Relaxed structures: I4/mmm TiAl3(112) on R-3m Sb2Te2Se(0001)

4 cells of TiAl3(112) on 7 of Sb2Te2Se(0001), with [20-1] along [41-50]; the film is strained by +2.9% and −4.8% in the plane and +0.7% along its normal. The learned potential PET-MAD placed the film on the substrate, for up to three pairs of terminations. DFT then relaxed up to 6 Å on each side of the interface, with the rest of the substrate held and the rest of the film rigid, and the same atoms of each slab alone.

The interface (72 Al, 42 Sb, 21 Se, 42 Te and 24 Ti atoms), relaxed in r2SCAN+rVV10:
201
Lattice="-2.0995 10.9095 0 -8.3982 -7.273 0 0 0 56" pbc="T T F"
Te -6.294 -3.638 7.218
Te -8.393 -0.001 7.218
Te -4.194 -0.001 7.218
Te -10.493 3.635 7.218
Te -6.294 3.635 7.218
Te -2.095 3.635 7.218
Te -4.194 7.272 7.218
Sb -8.395 -2.423 8.941
Sb -4.195 -2.423 8.941
Sb -6.295 1.214 8.941
Sb -2.096 1.213 8.941
Sb -8.395 4.85 8.941
Sb -4.195 4.85 8.941
Sb -2.096 8.486 8.941
Se -8.392 -4.846 10.738
Se -6.293 -1.21 10.738
Se -2.094 -1.21 10.738
Se -8.392 2.427 10.738
Se -4.193 2.427 10.738
Se -6.293 6.063 10.738
Se -2.094 6.063 10.738
Sb -6.299 -3.637 12.531
Sb -8.398 0 12.531
Sb -4.199 0 12.531
Sb 0 0 12.531
Sb -6.299 3.636 12.531
Sb -2.1 3.636 12.531
Sb -4.199 7.273 12.531
Te -8.398 -2.424 14.266
Te -4.199 -2.424 14.266
Te -6.299 1.212 14.266
Te -2.099 1.212 14.266
Te -8.398 4.849 14.266
Te -4.199 4.849 14.266
Te -2.099 8.485 14.266
Te -8.398 -4.849 17.375
Te -6.299 -1.212 17.375
Te -2.1 -1.212 17.375
Te -8.398 2.424 17.375
Te -4.199 2.424 17.375
Te -6.299 6.061 17.375
Te -2.099 6.061 17.375
Sb -6.299 -3.637 19.109
Sb -8.398 0 19.109
Sb -4.199 0 19.109
Sb 0 0 19.109
Sb -6.299 3.636 19.109
Sb -2.1 3.636 19.109
Sb -4.199 7.273 19.109
Se -8.398 -2.424 20.89
Se -4.199 -2.424 20.89
Se -6.299 1.212 20.89
Se -2.099 1.212 20.89
Se -8.398 4.849 20.89
Se -4.199 4.849 20.89
Se -2.099 8.485 20.89
Sb -8.398 -4.849 22.672
Sb -6.299 -1.212 22.672
Sb -2.1 -1.212 22.672
Sb -8.398 2.424 22.672
Sb -4.199 2.424 22.672
Sb -6.299 6.061 22.672
Sb -2.099 6.061 22.672
Te -6.299 -3.637 24.406
Te -8.398 0 24.406
Te -4.199 0 24.406
Te 0 0 24.406
Te -6.299 3.636 24.406
Te -2.1 3.636 24.406
Te -4.199 7.273 24.406
Te -8.398 -2.424 27.515
Te -4.199 -2.424 27.515
Te -6.299 1.212 27.515
Te -2.099 1.212 27.515
Te -8.398 4.849 27.515
Te -4.199 4.849 27.515
Te -2.099 8.485 27.515
Sb -8.398 -4.849 29.25
Sb -6.299 -1.212 29.25
Sb -2.1 -1.212 29.25
Sb -8.398 2.424 29.25
Sb -4.199 2.424 29.25
Sb -6.299 6.061 29.25
Sb -2.099 6.061 29.25
Se -4.193 -0.053 31.004
Se -10.475 3.618 30.956
Se -6.34 3.584 30.953
Se -6.377 -3.602 31.066
Se -8.493 0.08 31.14
Se -1.986 3.665 31.129
Se -4.134 7.304 31.143
Sb -8.364 -2.523 32.776
Sb -4.147 -2.487 32.835
Sb -2.133 1.136 32.824
Sb -8.357 4.766 32.849
Sb -4.207 4.819 32.814
Sb -2.154 8.418 32.805
Sb -6.244 1.156 32.886
Te -8.409 -4.881 34.572
Te -4.123 2.406 34.552
Te -6.279 5.97 34.611
Te -2.224 6.066 34.616
Te -8.301 2.412 34.716
Te -6.138 -1.237 34.778
Te -2.27 -1.148 34.784
Ti -4.145 -1.052 37.19
Ti -8.346 -4.7 37.336
Al -6.153 -3.011 37.274
Al -9.299 0.644 37.283
Al -1.968 0.695 37.291
Al -4.696 1.628 37.341
Ti -7.338 2.592 37.333
Al -2.507 3.507 37.331
Al -5.126 4.316 37.267
Al -7.823 5.255 37.34
Ti -3.047 6.21 37.314
Al -5.636 7.124 37.347
Al -8.836 -2.033 37.379
Al -6.732 -0.107 37.399
Al -9.888 3.529 37.388
Al -3.6 8.849 37.403
Al -6.619 -4.54 39.618
Al -4.501 -2.711 39.598
Ti -7.126 -1.812 39.581
Al -2.414 -0.897 39.595
Al -5.022 -0.01 39.616
Al -7.659 0.925 39.64
Al -0.324 0.922 39.634
Ti -2.952 1.835 39.57
Al -5.571 2.739 39.614
Al -0.844 3.644 39.642
Al -8.193 3.652 39.642
Al -3.462 4.554 39.61
Ti -6.093 5.47 39.576
Al -1.357 6.363 39.618
Al -3.977 7.262 39.65
Ti -1.878 9.101 39.575
Al -7.533 -3.471 41.915
Al -5.421 -1.643 41.914
Al -8.056 -0.743 41.911
Al -3.334 0.165 41.915
Ti -5.953 1.076 41.915
Al -8.571 1.994 41.914
Al -1.222 1.994 41.914
Al -3.857 2.893 41.911
Al -6.484 3.802 41.915
Ti -9.102 4.713 41.915
Ti -1.754 4.713 41.915
Al -4.372 5.63 41.914
Al -7.006 6.53 41.911
Al -2.284 7.438 41.915
Ti -4.903 8.349 41.915
Al -2.807 10.166 41.911
Al -7.903 -5.162 44.209
Ti -5.8 -3.342 44.212
Al -8.418 -2.425 44.211
Al -3.704 -1.525 44.209
Al -6.331 -0.617 44.212
Ti -8.95 0.294 44.212
Ti -1.601 0.294 44.212
Al -4.219 1.212 44.211
Al -6.854 2.111 44.209
Al -9.48 3.02 44.212
Al -2.132 3.02 44.212
Ti -4.751 3.931 44.212
Al -7.368 4.848 44.211
Al -2.655 5.748 44.209
Al -5.281 6.656 44.212
Al -3.169 8.485 44.211
Al -8.286 -6.824 46.513
Al -6.199 -5.016 46.512
Ti -8.821 -4.098 46.503
Al -4.087 -3.187 46.513
Al -6.714 -2.289 46.479
Al -9.348 -1.38 46.512
Al -2 -1.379 46.512
Ti -4.622 -0.461 46.503
Al -7.237 0.449 46.513
Al -9.864 1.347 46.479
Al -2.515 1.347 46.479
Al -5.149 2.257 46.512
Ti -7.771 3.175 46.503
Al -3.037 4.086 46.513
Al -5.664 4.984 46.479
Ti -3.572 6.812 46.503
Al -7.117 -3.896 48.793
Al -5.066 -2.121 48.794
Ti -7.631 -1.232 48.761
Al -2.918 -0.26 48.793
Al -8.215 1.515 48.794
Al -0.867 1.515 48.794
Ti -3.432 2.404 48.761
Al -6.067 3.377 48.793
Al -4.016 5.152 48.794
Ti -6.581 6.041 48.761
Al -1.868 7.014 48.793
Ti -2.382 9.677 48.761
Al -5.608 0.677 48.872
Al -8.758 4.313 48.872
Al -1.409 4.313 48.872
Al -4.559 7.95 48.872

The strained slab of I4/mmm TiAl3(112) alone (72 Al and 24 Ti atoms), relaxed in r2SCAN+rVV10:
96
Lattice="-2.0995 10.9095 0 -8.3982 -7.273 0 0 0 25.6" pbc="T T F"
Al -6.16 -2.959 6.958
Al -9.309 0.677 6.959
Al -1.961 0.677 6.959
Al -5.11 4.314 6.958
Ti -8.332 -4.693 7.101
Al -8.861 -2.017 7.06
Ti -4.133 -1.057 7.101
Al -6.704 -0.154 7.066
Al -4.662 1.619 7.06
Ti -7.282 2.58 7.101
Al -9.853 3.483 7.066
Al -2.505 3.483 7.066
Al -7.811 5.256 7.06
Ti -3.083 6.216 7.101
Al -5.654 7.119 7.066
Al -3.612 8.892 7.06
Al -6.618 -4.544 9.33
Al -4.52 -2.729 9.333
Ti -7.141 -1.823 9.333
Al -2.419 -0.908 9.33
Al -7.669 0.908 9.333
Al -0.321 0.908 9.333
Ti -2.942 1.814 9.333
Al -5.568 2.729 9.33
Al -3.47 4.544 9.333
Ti -6.091 5.45 9.333
Al -1.369 6.365 9.33
Ti -1.892 9.087 9.333
Al -5.053 0.008 9.37
Al -8.202 3.645 9.37
Al -0.854 3.645 9.37
Al -4.003 7.282 9.37
Al -5.43 -1.655 11.65
Al -8.065 -0.755 11.647
Al -8.58 1.982 11.65
Al -1.231 1.982 11.65
Al -3.866 2.882 11.647
Al -4.38 5.618 11.65
Al -7.015 6.518 11.647
Al -2.816 10.155 11.647
Al -7.542 -3.483 11.651
Al -3.343 0.153 11.651
Ti -5.962 1.064 11.651
Al -6.493 3.79 11.651
Ti -9.111 4.701 11.651
Ti -1.763 4.701 11.651
Al -2.293 7.426 11.651
Ti -4.912 8.337 11.651
Al -7.912 -5.173 13.944
Ti -5.809 -3.354 13.947
Al -8.427 -2.437 13.947
Al -3.713 -1.537 13.944
Al -6.34 -0.629 13.947
Ti -8.959 0.282 13.947
Ti -1.61 0.282 13.947
Al -4.228 1.2 13.947
Al -6.863 2.1 13.944
Al -9.489 3.008 13.947
Al -2.141 3.008 13.947
Ti -4.76 3.919 13.947
Al -7.377 4.836 13.947
Al -2.663 5.736 13.944
Al -5.29 6.644 13.947
Al -3.178 8.473 13.947
Al -8.295 -6.835 16.248
Al -6.208 -5.028 16.247
Ti -8.83 -4.11 16.239
Al -4.096 -3.199 16.248
Al -6.723 -2.301 16.214
Al -9.357 -1.391 16.247
Al -2.009 -1.391 16.247
Ti -4.631 -0.473 16.239
Al -7.246 0.438 16.248
Al -9.873 1.336 16.214
Al -2.524 1.336 16.214
Al -5.158 2.245 16.247
Ti -7.78 3.163 16.239
Al -3.046 4.074 16.248
Al -5.673 4.972 16.214
Ti -3.581 6.8 16.239
Al -7.126 -3.908 18.529
Al -5.075 -2.133 18.529
Ti -7.64 -1.244 18.497
Al -2.927 -0.271 18.529
Al -8.224 1.503 18.529
Al -0.876 1.503 18.529
Ti -3.441 2.393 18.497
Al -6.076 3.365 18.529
Al -4.025 5.14 18.529
Ti -6.59 6.029 18.497
Al -1.877 7.002 18.529
Ti -2.391 9.665 18.497
Al -5.617 0.665 18.608
Al -8.767 4.302 18.608
Al -1.418 4.302 18.608
Al -4.568 7.938 18.608
